Relaxed structures: C2/m AlNbO4(110) on Fm-3m PbS(110)

2 cells of AlNbO4(110) on 3 of PbS(110), with [1-12] along [1-1-2]; the film is strained by +0.2% and −4.7% in the plane and +1.5% along its normal. The learned potential PET-MAD placed the film on the substrate, for up to three pairs of terminations. DFT then relaxed up to 6 Å on each side of the interface, with the rest of the substrate held and the rest of the film rigid, and the same atoms of each slab alone.

The interface (24 Al, 24 Nb, 96 O, 33 Pb and 33 S atoms), relaxed in r2SCAN+rVV10:
210
Lattice="4.2033 5.9444 0 -8.4066 5.9444 0 0 0 57.6" pbc="T T F"
Pb 0.002 0.223 7.088
Pb -4.202 6.167 7.088
Pb 0.002 6.167 7.088
S -0.003 2.885 7.163
S -4.206 8.829 7.163
S -0.003 8.829 7.163
S -6.305 5.978 8.938
S -2.101 5.978 8.938
S 2.102 5.978 8.938
Pb -2.104 3.016 9.006
Pb 2.099 3.016 9.006
Pb -2.104 8.96 9.006
Pb -0.002 0.081 11.308
S 0.002 2.871 11.336
Pb -4.205 6.025 11.308
Pb -0.002 6.025 11.308
S -4.201 8.815 11.336
S 0.002 8.815 11.336
Pb -2.102 2.972 13.331
Pb 2.102 2.972 13.331
S -6.305 5.944 13.331
S -2.102 5.944 13.331
S 2.102 5.944 13.331
Pb -2.102 8.917 13.331
Pb 0 0 15.433
S -4.203 2.972 15.433
S 0 2.972 15.433
Pb -4.203 5.944 15.433
Pb 0 5.944 15.433
S -4.203 8.917 15.433
Pb -2.102 2.972 17.535
Pb 2.102 2.972 17.535
S -6.305 5.944 17.535
S -2.102 5.944 17.535
S 2.102 5.944 17.535
Pb -2.102 8.917 17.535
Pb 0 0 19.636
S -4.203 2.972 19.636
S 0 2.972 19.636
Pb -4.203 5.944 19.636
Pb 0 5.944 19.636
S -4.203 8.917 19.636
Pb -2.102 2.972 21.738
Pb 2.102 2.972 21.738
S -6.305 5.944 21.738
S -2.102 5.944 21.738
S 2.102 5.944 21.738
Pb -2.102 8.917 21.738
S 0.008 2.946 23.715
Pb -0.039 0.036 23.801
Pb -0.014 5.95 23.841
Pb -4.236 5.963 23.782
S -4.085 8.871 23.897
S -0.117 8.902 23.858
S 2.028 6.003 25.755
Pb -2.061 8.92 25.923
Pb 2.007 2.952 26.022
S -6.223 5.951 25.973
Pb -2.038 3.009 26.065
S -1.947 6.049 26.309
Pb 4.168 5.897 27.719
S -0.019 2.799 27.893
S -3.793 2.937 28.217
Pb -4.13 6.03 28.168
Pb 0.186 5.997 28.174
S -4.567 8.909 28.154
O -7.643 6.255 29.885
O -1.441 6.299 29.886
O 2.348 7.181 30.205
O -3.915 7.115 30.331
Al -0.103 1.888 30.426
O 1.535 2.627 30.523
Nb -3.059 2.833 30.702
Al -2.203 7.802 30.665
Nb -5.116 8.809 30.683
O -0.96 3.493 30.765
O -3.017 9.418 30.771
O -0.604 8.509 30.931
O -3.132 4.639 31.307
O 3.182 4.654 31.297
Nb -7.337 5.246 31.478
Nb -1.049 5.229 31.498
O 0.708 5.561 31.606
O -5.59 5.522 31.703
Al 2.337 6.228 31.894
Al -3.984 6.17 31.975
O -0.114 1.02 32.111
O -2.249 6.905 32.215
O -2.659 1.989 32.447
O -4.828 7.954 32.438
O -1.32 5.018 33.455
O -3.45 10.979 33.457
O -3.906 6.01 33.839
O 2.408 6.012 33.804
Al -0.043 0.765 34.01
Al -2.138 6.714 34.061
O -6.831 7.385 34.267
O -0.512 7.381 34.261
Nb -5.104 7.76 34.379
Nb 1.219 7.754 34.371
O -0.856 2.352 34.538
O -2.967 8.297 34.533
O -3.088 3.563 35.004
O -5.196 9.503 35.018
Nb -0.956 4.11 35.169
Nb -3.058 10.055 35.169
O -5.534 4.486 35.302
O 0.771 4.486 35.302
Al -3.9 5.136 35.524
Al 2.405 5.136 35.524
O -2.155 5.828 35.725
O -4.256 11.773 35.725
O -4.685 6.826 36.067
O 1.62 6.826 36.067
O -1.288 3.905 37.099
O -3.39 9.849 37.099
O -3.823 4.9 37.439
O 2.482 4.9 37.439
Al -2.076 5.593 37.64
Al -4.178 11.538 37.64
O -6.746 6.24 37.865
O -0.441 6.24 37.865
Nb -5.019 6.618 37.995
Nb 1.286 6.618 37.995
O -0.782 1.223 38.159
O -2.883 7.168 38.159
O -3.036 2.421 38.63
O -5.138 8.365 38.63
Nb -0.899 2.969 38.794
Nb -3.001 8.914 38.794
O 0.828 3.345 38.927
O -1.274 9.29 38.927
Al -3.843 3.995 39.149
Al 2.462 3.995 39.149
O -2.098 4.687 39.35
O -4.2 10.632 39.35
O -4.629 5.685 39.692
O 1.676 5.685 39.692
O -1.232 2.764 40.724
O -3.333 8.709 40.724
O -3.766 3.759 41.064
O 2.539 3.759 41.064
Al -2.019 4.453 41.265
Al -4.121 10.397 41.265
O -6.689 5.099 41.49
O -0.384 5.099 41.49
Nb -4.963 5.477 41.621
Nb 1.342 5.477 41.621
O -2.827 6.027 41.784
O 3.478 6.027 41.784
O -5.081 7.224 42.256
O 1.224 7.224 42.256
Nb -0.843 1.829 42.419
Nb -2.944 7.773 42.419
O 0.884 2.205 42.553
O -1.217 8.149 42.553
Al -3.786 2.854 42.775
Al -5.888 8.799 42.775
O -2.042 3.547 42.975
O -4.143 9.491 42.975
O -4.572 4.544 43.318
O 1.733 4.544 43.318
O -1.175 1.624 44.349
O -3.277 7.568 44.349
O -5.811 8.562 44.69
O 0.494 8.562 44.69
Al -1.963 3.312 44.89
Al -4.064 9.256 44.89
O -0.328 3.958 45.115
O -2.429 9.903 45.115
Nb -4.906 4.337 45.246
Nb 1.399 4.337 45.246
O -2.77 4.886 45.409
O -4.872 10.83 45.409
O -4.971 6.092 45.906
O 1.334 6.092 45.906
Nb -0.747 0.701 45.971
Nb -2.849 6.645 45.971
O -7.416 6.957 46.084
O -1.111 6.957 46.084
Al -5.829 7.684 46.405
Al 0.476 7.684 46.405
O -1.966 2.418 46.606
O -4.068 8.363 46.606
O -4.549 3.404 46.949
O 1.756 3.404 46.949
O -3.005 6.493 47.943
O 3.3 6.493 47.943
O -5.739 7.415 48.277
O 0.566 7.414 48.277
Al -1.918 2.338 48.507
Al -4.02 8.283 48.507
O -0.305 3.004 48.753
O -2.407 8.948 48.753
Nb 1.461 3.226 49.033
O -2.787 3.877 49.014
Nb -0.64 9.17 49.033
O -4.889 9.821 49.014
Nb -2.87 5.698 49.594
Nb 3.435 5.698 49.594
O -4.895 5 49.847
O 1.41 5 49.847
Al -5.809 6.611 49.935
Al 0.495 6.611 49.935
O -7.462 5.83 50.202
O -1.157 5.83 50.202
O -4.024 7.217 50.153
O 2.281 7.217 50.153
O -6.572 8.166 50.511
O -0.267 8.166 50.511

The strained slab of C2/m AlNbO4(110) alone (24 Al, 24 Nb and 96 O atoms), relaxed in r2SCAN+rVV10:
144
Lattice="4.2033 5.9444 0 -8.4066 5.9444 0 0 0 34.56" pbc="T T F"
O -7.713 6.222 6.973
O -1.409 6.221 6.973
O 1.585 2.608 7.307
O -3.954 7.17 7.335
O 2.352 7.171 7.335
O -0.518 8.553 7.308
Al -0.064 1.829 7.553
Al -2.166 7.773 7.553
O -0.974 3.441 7.654
O -3.075 9.386 7.654
Nb -3 2.746 7.875
Nb -5.102 8.69 7.875
O -3.099 4.571 8.463
O 3.206 4.571 8.463
Nb -7.347 5.217 8.456
Nb -1.042 5.217 8.455
O -5.589 5.487 8.74
O 0.716 5.487 8.74
Al -3.964 6.115 8.976
Al 2.341 6.115 8.976
O -0.13 1.023 9.211
O -2.231 6.968 9.211
O -4.957 7.921 9.544
O 1.349 7.921 9.544
O -1.332 5.037 10.537
O -3.433 10.981 10.537
O -3.912 6.023 10.879
O 2.393 6.023 10.879
Al -0.043 0.753 11.079
Al -2.145 6.697 11.079
O -6.857 7.41 11.401
O -0.552 7.41 11.401
Nb -5.125 7.749 11.507
Nb 1.18 7.749 11.507
O -0.896 2.352 11.575
O -2.998 8.297 11.575
O -3.105 3.558 12.108
O -5.207 9.502 12.108
Nb -0.963 4.108 12.24
Nb -3.065 10.052 12.24
O -5.541 4.484 12.374
O 0.764 4.484 12.374
Al -3.907 5.133 12.596
Al 2.398 5.133 12.596
O -2.162 5.826 12.796
O -4.263 11.77 12.796
O -4.692 6.824 13.139
O 1.613 6.824 13.139
O -1.295 3.903 14.17
O -3.397 9.847 14.17
O -3.83 4.897 14.511
O 2.475 4.897 14.511
Al -2.083 5.591 14.711
Al -4.185 11.536 14.711
O -6.753 6.238 14.936
O -0.448 6.237 14.936
Nb -5.026 6.616 15.067
Nb 1.279 6.616 15.067
O -0.789 1.221 15.23
O -2.89 7.165 15.23
O -3.043 2.419 15.702
O -5.145 8.363 15.702
Nb -0.906 2.967 15.865
Nb -3.008 8.912 15.865
O 0.821 3.343 15.999
O -1.281 9.288 15.999
Al -3.85 3.993 16.221
Al 2.455 3.993 16.221
O -2.105 4.685 16.422
O -4.207 10.63 16.422
O -4.636 5.683 16.764
O 1.669 5.683 16.764
O -1.239 2.762 17.795
O -3.34 8.707 17.795
O -3.773 3.757 18.136
O 2.532 3.757 18.136
Al -2.026 4.451 18.337
Al -4.128 10.395 18.337
O -6.696 5.097 18.561
O -0.391 5.097 18.561
Nb -4.97 5.475 18.692
Nb 1.335 5.475 18.692
O -2.834 6.025 18.855
O 3.471 6.025 18.855
O -5.088 7.222 19.327
O 1.217 7.222 19.327
Nb -0.85 1.827 19.491
Nb -2.951 7.771 19.491
O 0.877 2.203 19.624
O -1.224 8.147 19.624
Al -3.793 2.852 19.846
Al -5.895 8.796 19.846
O -2.049 3.545 20.047
O -4.15 9.489 20.047
O -4.579 4.542 20.389
O 1.726 4.542 20.389
O -1.182 1.621 21.421
O -3.284 7.566 21.421
O -5.818 8.56 21.761
O 0.487 8.56 21.761
Al -1.97 3.31 21.962
Al -4.071 9.254 21.962
O -0.335 3.956 22.187
O -2.436 9.9 22.187
Nb -4.913 4.335 22.317
Nb 1.392 4.335 22.317
O -2.777 4.884 22.48
O -4.879 10.828 22.48
Nb -0.754 0.699 23.043
O -4.978 6.09 22.978
O 1.327 6.09 22.978
Nb -2.856 6.643 23.043
O -7.423 6.955 23.155
O -1.118 6.955 23.155
Al -5.836 7.682 23.477
Al 0.469 7.682 23.477
O -1.974 2.416 23.677
O -4.075 8.361 23.677
O -4.556 3.402 24.02
O 1.749 3.402 24.02
O -3.012 6.491 25.015
O 3.293 6.491 25.015
O -5.746 7.412 25.349
O 0.559 7.412 25.349
Al -1.925 2.336 25.578
Al -4.027 8.28 25.578
O -0.312 3.002 25.824
O -2.414 8.946 25.824
Nb 1.454 3.224 26.105
O -2.794 3.874 26.085
Nb -0.647 9.168 26.105
O -4.896 9.819 26.085
Nb -2.877 5.696 26.665
Nb 3.428 5.696 26.665
O -4.902 4.998 26.919
O 1.403 4.998 26.919
Al -5.816 6.609 27.007
Al 0.489 6.609 27.007
O -4.031 7.215 27.224
O 2.274 7.215 27.224
O -7.469 5.828 27.274
O -1.164 5.828 27.274
O -6.579 8.164 27.583
O -0.274 8.164 27.583
